Relaxed structures: Pm-3m RuAl(110) on Ia-3 Sc2O3(110)

6 cells of RuAl(110) on 1 of Sc2O3(110), with [001] along [1-1-1]; the film is strained by −4.6% and −4.6% in the plane and +3.4% along its normal. The learned potential PET-MAD placed the film on the substrate, for up to three pairs of terminations. DFT then relaxed up to 6 Å on each side of the interface, with the rest of the substrate held and the rest of the film rigid, and the same atoms of each slab alone.

The interface (36 Al, 72 O, 36 Ru and 48 Sc atoms), relaxed in r2SCAN+rVV10:
192
Lattice="8.5228 0 0 -2.8409 8.0354 0 0 0 46.08" pbc="T T F"
O 0.885 1.275 6.868
O 0.315 6.831 6.862
O 5.252 0.991 6.952
Sc 4.626 2.942 6.984
O 3.568 4.7 7.025
Sc 1.642 5.369 7.146
Sc 7.327 1.28 7.169
O 6.525 3.292 7.181
O 4.826 7.355 7.224
Sc -1.615 7.319 7.312
O 0.819 4.048 8.348
Sc 4.08 0.155 8.366
O 3.53 2.274 8.506
Sc 4.32 6.022 8.607
Sc 1.431 2.044 8.671
O 6.374 5.714 8.656
O 2.201 6.366 8.774
O 2.016 0.049 9.027
O -0.637 1.825 9.036
Sc -1.215 3.912 8.967
Sc 1.647 4.875 10.238
O 4.854 0.717 10.268
O 4.861 7.302 10.285
O 3.778 4.79 10.355
Sc 4.061 2.735 10.481
O 6.09 3.157 10.539
Sc -1.639 6.75 10.456
O 1.902 2.85 10.614
O -0.4 5.02 10.614
Sc 6.887 1.134 10.706
O 1.902 5.987 11.924
Sc 4.059 6.17 11.924
O -0.671 7.935 11.85
O -0.413 2.155 12.099
Sc 4.261 0 12.172
Sc -1.421 4.018 12.172
O 6.095 5.88 12.246
Sc 1.623 1.865 12.421
O 3.78 2.048 12.421
O 6.353 0.101 12.495
O 6.095 3.023 13.749
Sc -1.218 6.888 13.664
O -0.413 4.885 13.822
O 3.78 5.217 13.754
Sc 7.305 1.291 13.912
Sc 1.623 5.309 13.912
O 1.902 3.248 14.002
O 0.818 0.727 14.076
O 0.818 7.311 14.071
Sc 4.059 3.157 14.161
O 3.659 8.032 15.33
Sc 6.9 4.161 15.404
O -2.17 6.255 15.404
O 3.512 1.679 15.578
Sc 1.421 2.009 15.652
O -0.671 2.338 15.726
Sc 4.261 6.027 15.652
O 2.17 5.798 15.9
Sc 1.623 7.892 15.9
O 4.864 4.021 15.974
Sc 7.305 0.861 17.143
O 2.023 3.291 17.228
O -0.818 4.742 17.233
O 0.939 0.77 17.302
Sc 4.059 2.727 17.392
Sc -1.623 6.744 17.392
O 0.413 7.168 17.482
O 5.269 0.995 17.555
Sc 1.218 5.165 17.64
O 4.743 6.836 17.55
O 5.01 3.917 18.809
O 7.584 1.969 18.883
Sc 1.218 2.152 18.883
Sc 4.261 0 19.131
Sc -1.421 4.018 19.131
O 2.428 6.173 19.058
O 3.254 1.862 19.205
Sc 4.464 5.883 19.38
O -1.902 6.066 19.38
O 0.671 4.119 19.453
Sc 4.464 2.87 20.623
O 0.939 1.2 20.713
O 0.413 7.04 20.707
O 5.269 0.867 20.781
Sc 7.305 1.291 20.871
Sc 1.623 5.309 20.871
O 6.5 3.294 21.03
O 3.659 4.745 21.035
O 4.743 7.266 20.961
Sc -1.623 7.174 21.119
O 0.8 4.03 22.268
Sc 4.049 0.143 22.352
O 3.526 2.227 22.355
O 6.353 5.684 22.535
Sc 1.427 2.016 22.561
Sc 4.263 6.027 22.588
O 2.174 6.365 22.672
Sc -1.205 3.86 22.837
O 7.855 1.783 22.872
O -0.838 8.034 22.907
Sc 1.654 4.904 24.104
O 4.881 0.733 24.189
O 3.789 4.77 24.198
O 4.851 7.312 24.201
Sc 4.061 2.735 24.361
O 1.909 2.851 24.413
Sc -1.643 6.702 24.367
O 6.125 3.137 24.484
O -0.394 4.986 24.52
Sc 6.908 1.151 24.661
O -0.649 7.884 25.623
O 1.977 6.029 25.793
Sc 4.037 6.172 25.764
Sc 1.613 1.704 26.039
O -0.39 2.139 26.048
Sc -1.347 4.016 26.001
Sc 1.376 7.985 25.98
O 5.988 5.675 26.068
O 3.667 2.015 26.275
O 6.344 0.119 26.444
Ru 5.708 5.873 28.182
Al 4.168 7.894 28.195
Ru -0.097 1.946 28.26
Ru 2.955 1.898 28.356
Ru 2.684 5.874 28.409
Al -1.445 7.961 28.546
Al 1.378 3.822 28.621
Al 4.243 3.976 28.605
Ru -0.031 5.884 28.63
Ru 5.657 1.923 28.658
Al 7.056 3.916 28.819
Al 1.359 7.901 28.853
Al 4.212 5.913 30.54
Al 1.359 1.889 30.574
Ru 5.602 7.924 30.572
Al 4.206 1.885 30.743
Al 7.082 1.908 30.719
Ru 2.797 3.894 30.703
Al -1.498 5.923 30.7
Al 1.391 5.924 30.745
Ru 2.844 7.922 30.726
Ru -0.024 3.91 30.776
Ru 5.614 3.908 30.775
Ru -0.091 7.933 30.77
Ru 5.608 5.913 32.846
Ru -0.027 1.895 32.855
Ru 2.768 1.887 32.866
Ru 5.636 1.89 32.895
Al 1.385 3.918 32.906
Al 4.199 3.889 32.906
Al 7.052 3.904 32.909
Ru -0.058 5.92 32.892
Ru 2.817 5.916 32.861
Al -1.504 7.908 32.873
Al 1.381 7.919 32.887
Al 4.23 7.934 32.877
Al 1.371 1.895 35.052
Al 4.212 1.895 35.052
Al 7.053 1.895 35.052
Ru -0.049 3.904 35.066
Ru 2.792 3.904 35.066
Ru 5.633 3.904 35.066
Al -1.47 5.913 35.052
Al 1.371 5.913 35.052
Al 4.212 5.913 35.052
Ru -0.049 7.922 35.066
Ru 2.792 7.922 35.066
Ru 5.633 7.922 35.066
Ru -0.049 1.893 37.21
Ru 2.792 1.893 37.21
Ru 5.633 1.893 37.21
Al 1.372 3.902 37.226
Al 4.213 3.902 37.226
Al 7.053 3.902 37.226
Ru -0.049 5.911 37.21
Ru 2.792 5.911 37.21
Ru 5.633 5.911 37.21
Al -1.469 7.92 37.226
Al 1.372 7.92 37.226
Al 4.213 7.92 37.226
Al 1.373 1.893 39.366
Al 4.214 1.893 39.366
Al 7.055 1.893 39.366
Ru -0.047 3.902 39.384
Ru 2.794 3.902 39.384
Ru 5.635 3.902 39.384
Al -1.468 5.911 39.366
Al 1.373 5.911 39.366
Al 4.214 5.911 39.366
Ru -0.047 7.919 39.384
Ru 2.794 7.919 39.384
Ru 5.635 7.919 39.384

The strained slab of Pm-3m RuAl(110) alone (36 Al and 36 Ru atoms), relaxed in r2SCAN+rVV10:
72
Lattice="8.5228 0 0 -2.8409 8.0354 0 0 0 24" pbc="T T F"
Al 1.347 3.856 6.518
Al 4.188 3.856 6.517
Al 7.029 3.856 6.518
Al -1.494 7.873 6.517
Al 1.347 7.873 6.517
Al 4.188 7.873 6.517
Ru -0.073 1.847 6.589
Ru 2.768 1.847 6.589
Ru 5.609 1.847 6.59
Ru -0.073 5.865 6.59
Ru 2.768 5.864 6.59
Ru 5.608 5.865 6.589
Ru -0.073 3.855 8.721
Ru 2.768 3.855 8.721
Ru 5.608 3.855 8.721
Ru -0.073 7.873 8.721
Ru 2.768 7.873 8.721
Ru 5.608 7.873 8.721
Al 1.347 1.846 8.758
Al 4.188 1.846 8.758
Al 7.029 1.847 8.758
Al -1.494 5.864 8.758
Al 1.347 5.864 8.758
Al 4.188 5.864 8.758
Ru -0.073 1.847 10.906
Ru 2.768 1.846 10.906
Ru 5.608 1.846 10.906
Al 1.347 3.855 10.895
Al 4.188 3.855 10.895
Al 7.029 3.855 10.895
Ru -0.074 5.864 10.906
Ru 2.768 5.864 10.906
Ru 5.608 5.864 10.906
Al -1.494 7.873 10.895
Al 1.347 7.873 10.895
Al 4.188 7.873 10.895
Al 1.347 1.847 13.076
Al 4.188 1.847 13.076
Al 7.029 1.847 13.076
Ru -0.073 3.856 13.09
Ru 2.767 3.856 13.09
Ru 5.608 3.856 13.09
Al -1.494 5.865 13.076
Al 1.347 5.865 13.076
Al 4.188 5.865 13.076
Ru -0.073 7.874 13.09
Ru 2.767 7.874 13.09
Ru 5.608 7.874 13.09
Ru -0.074 1.845 15.234
Ru 2.767 1.845 15.234
Ru 5.608 1.845 15.234
Al 1.347 3.854 15.25
Al 4.188 3.854 15.25
Al 7.029 3.854 15.25
Ru -0.074 5.863 15.234
Ru 2.767 5.863 15.234
Ru 5.608 5.863 15.234
Al -1.494 7.872 15.25
Al 1.347 7.872 15.25
Al 4.188 7.872 15.25
Al 1.349 1.845 17.39
Al 4.19 1.845 17.39
Al 7.031 1.845 17.39
Ru -0.071 3.853 17.408
Ru 2.77 3.853 17.408
Ru 5.611 3.853 17.408
Al -1.492 5.862 17.39
Al 1.349 5.862 17.39
Al 4.19 5.862 17.39
Ru -0.071 7.871 17.408
Ru 2.77 7.871 17.408
Ru 5.611 7.871 17.408

The interface (36 Al, 72 O, 36 Ru and 48 Sc atoms), relaxed in r2SCAN+rVV10:
192
Lattice="8.5228 0 0 -2.8409 8.0354 0 0 0 46.08" pbc="T T F"
O 5.066 3.939 6.789
O 7.678 1.97 6.87
O 3.161 1.71 7.022
Sc 1.154 2.233 7.043
O 2.603 6.439 7.004
Sc 7.046 3.997 7.212
Sc 1.405 8.003 7.225
O 0.702 4.106 7.352
Sc 4.493 5.791 7.378
O -1.932 6.009 7.372
Sc 4.391 2.844 8.383
O 0.416 7.025 8.618
O 5.226 0.878 8.676
O 0.933 1.186 8.698
Sc 1.641 5.304 8.693
Sc 7.297 1.265 8.775
O 3.645 4.728 8.922
O 4.749 7.262 8.936
O 6.461 3.25 8.979
Sc -1.66 7.117 9.025
O 0.826 4.019 10.182
Sc 4.036 0.143 10.319
O 3.503 2.229 10.256
O 6.346 5.679 10.466
Sc 4.25 6.023 10.541
Sc 1.421 2.01 10.557
O 2.167 6.352 10.581
O 7.85 1.783 10.781
Sc -1.213 3.865 10.78
O -0.802 8.019 10.851
Sc 1.623 4.879 12.003
O 4.864 0.724 12.093
O 4.864 7.308 12.088
O 3.78 4.787 12.162
Sc 4.059 2.727 12.252
O 6.095 3.15 12.342
Sc -1.623 6.744 12.252
O 1.902 2.818 12.41
O -0.413 5.013 12.415
Sc 6.9 1.148 12.5
O 1.902 5.987 13.743
Sc 4.059 6.17 13.743
O -0.671 7.935 13.669
O -0.413 2.155 13.918
Sc 4.261 0 13.991
Sc -1.421 4.018 13.991
O 6.095 5.88 14.065
Sc 1.623 1.865 14.24
O 3.78 2.048 14.24
O 6.353 0.101 14.313
Sc -1.218 6.888 15.483
O 6.095 3.023 15.567
O -0.413 4.885 15.641
O 3.78 5.217 15.573
Sc 7.305 1.291 15.731
Sc 1.623 5.309 15.731
O 1.902 3.248 15.821
O 0.818 0.727 15.895
O 0.818 7.311 15.889
Sc 4.059 3.157 15.979
O 3.659 8.032 17.149
Sc 6.9 4.161 17.223
O -2.17 6.255 17.222
O 3.512 1.679 17.397
Sc 1.421 2.009 17.471
O -0.671 2.338 17.544
Sc 4.261 6.027 17.471
O 2.17 5.798 17.719
Sc 1.623 7.892 17.719
O 4.864 4.021 17.793
Sc 7.305 0.861 18.962
O 2.023 3.291 19.047
O 0.939 0.77 19.121
O -0.818 4.742 19.052
Sc 4.059 2.727 19.21
Sc -1.623 6.744 19.21
O 0.413 7.168 19.3
O 5.269 0.995 19.374
O 4.743 6.836 19.369
Sc 1.218 5.165 19.459
O 5.01 3.917 20.628
O 7.584 1.969 20.702
Sc 1.218 2.152 20.702
O 2.428 6.173 20.877
Sc 4.261 0 20.95
O 3.254 1.862 21.024
Sc -1.421 4.018 20.95
Sc 4.464 5.883 21.198
O -1.902 6.066 21.199
O 0.671 4.119 21.272
Sc 4.486 2.873 22.413
O 0.938 1.18 22.517
O 0.411 7.013 22.499
O 5.29 0.859 22.552
Sc 7.311 1.297 22.672
Sc 1.65 5.295 22.672
O 4.753 7.267 22.798
O 6.519 3.295 22.864
O 3.692 4.751 22.859
Sc -1.627 7.17 22.906
Sc 4.077 0.112 24.116
O 3.471 2.199 24.051
O 0.843 3.987 24.101
O 6.366 5.691 24.344
Sc 1.431 1.998 24.422
Sc 4.278 6.038 24.477
O 2.194 6.326 24.463
O 2.051 0.009 24.746
O 7.866 1.767 24.661
Sc -1.212 3.869 24.754
O 4.944 0.739 25.796
Sc 1.645 4.829 25.831
Sc 4.084 2.647 25.984
O 3.795 4.763 26.031
Sc -1.538 6.746 26.044
O 4.993 7.28 26.109
Sc 6.813 1.065 26.239
O 6.103 3.081 26.245
O 2.005 2.798 26.258
O -0.319 5.126 26.253
Al 3.975 4.943 27.894
Ru 5.288 7.046 28.286
Ru 2.475 2.922 28.385
Ru 5.519 2.971 28.42
Ru -0.211 7.019 28.633
Al 1.121 0.904 28.658
Al 4.039 0.997 28.679
Ru -0.343 2.895 28.734
Al -1.719 5.071 28.672
Al 1.083 4.896 28.774
Ru 2.512 6.867 28.762
Al 6.743 0.894 28.973
Al 3.946 2.986 30.606
Ru 2.583 5.007 30.745
Ru 5.328 4.991 30.683
Al -1.745 6.985 30.728
Ru 2.541 0.971 30.779
Al 1.163 2.995 30.778
Al 6.769 2.995 30.828
Ru -0.32 4.979 30.819
Ru -0.272 0.988 30.863
Ru 5.346 0.99 30.904
Al 1.101 6.991 30.885
Al 3.985 7.025 30.851
Ru 2.558 2.986 32.928
Al -1.751 4.971 32.935
Al 1.135 0.976 32.988
Al 3.933 0.954 33.011
Al 6.809 0.981 33.011
Ru -0.29 2.991 32.98
Ru 5.349 2.982 32.954
Al 1.134 4.99 32.951
Al 3.965 4.998 32.951
Ru -0.327 6.979 32.973
Ru 2.546 6.995 32.995
Ru 5.392 6.994 32.966
Al 1.116 2.978 35.143
Al 3.957 2.978 35.143
Al 6.798 2.978 35.143
Al -1.725 6.995 35.143
Al 1.116 6.995 35.143
Al 3.957 6.995 35.143
Ru -0.305 0.969 35.156
Ru 2.536 0.969 35.156
Ru 5.377 0.969 35.156
Ru -0.305 4.987 35.156
Ru 2.536 4.987 35.156
Ru 5.377 4.987 35.156
Al 1.116 0.967 37.317
Al 3.957 0.967 37.317
Al 6.798 0.967 37.317
Ru -0.305 2.976 37.301
Ru 2.536 2.976 37.301
Ru 5.377 2.976 37.301
Al -1.725 4.985 37.317
Al 1.116 4.985 37.317
Al 3.957 4.985 37.317
Ru -0.305 6.993 37.301
Ru 2.536 6.993 37.301
Ru 5.377 6.993 37.301
Ru -0.302 0.966 39.475
Ru 2.539 0.966 39.475
Ru 5.38 0.966 39.475
Al 1.118 2.975 39.456
Al 3.959 2.975 39.456
Al 6.8 2.975 39.456
Ru -0.302 4.984 39.475
Ru 2.539 4.984 39.475
Ru 5.38 4.984 39.475
Al -1.723 6.993 39.456
Al 1.118 6.993 39.456
Al 3.959 6.993 39.456
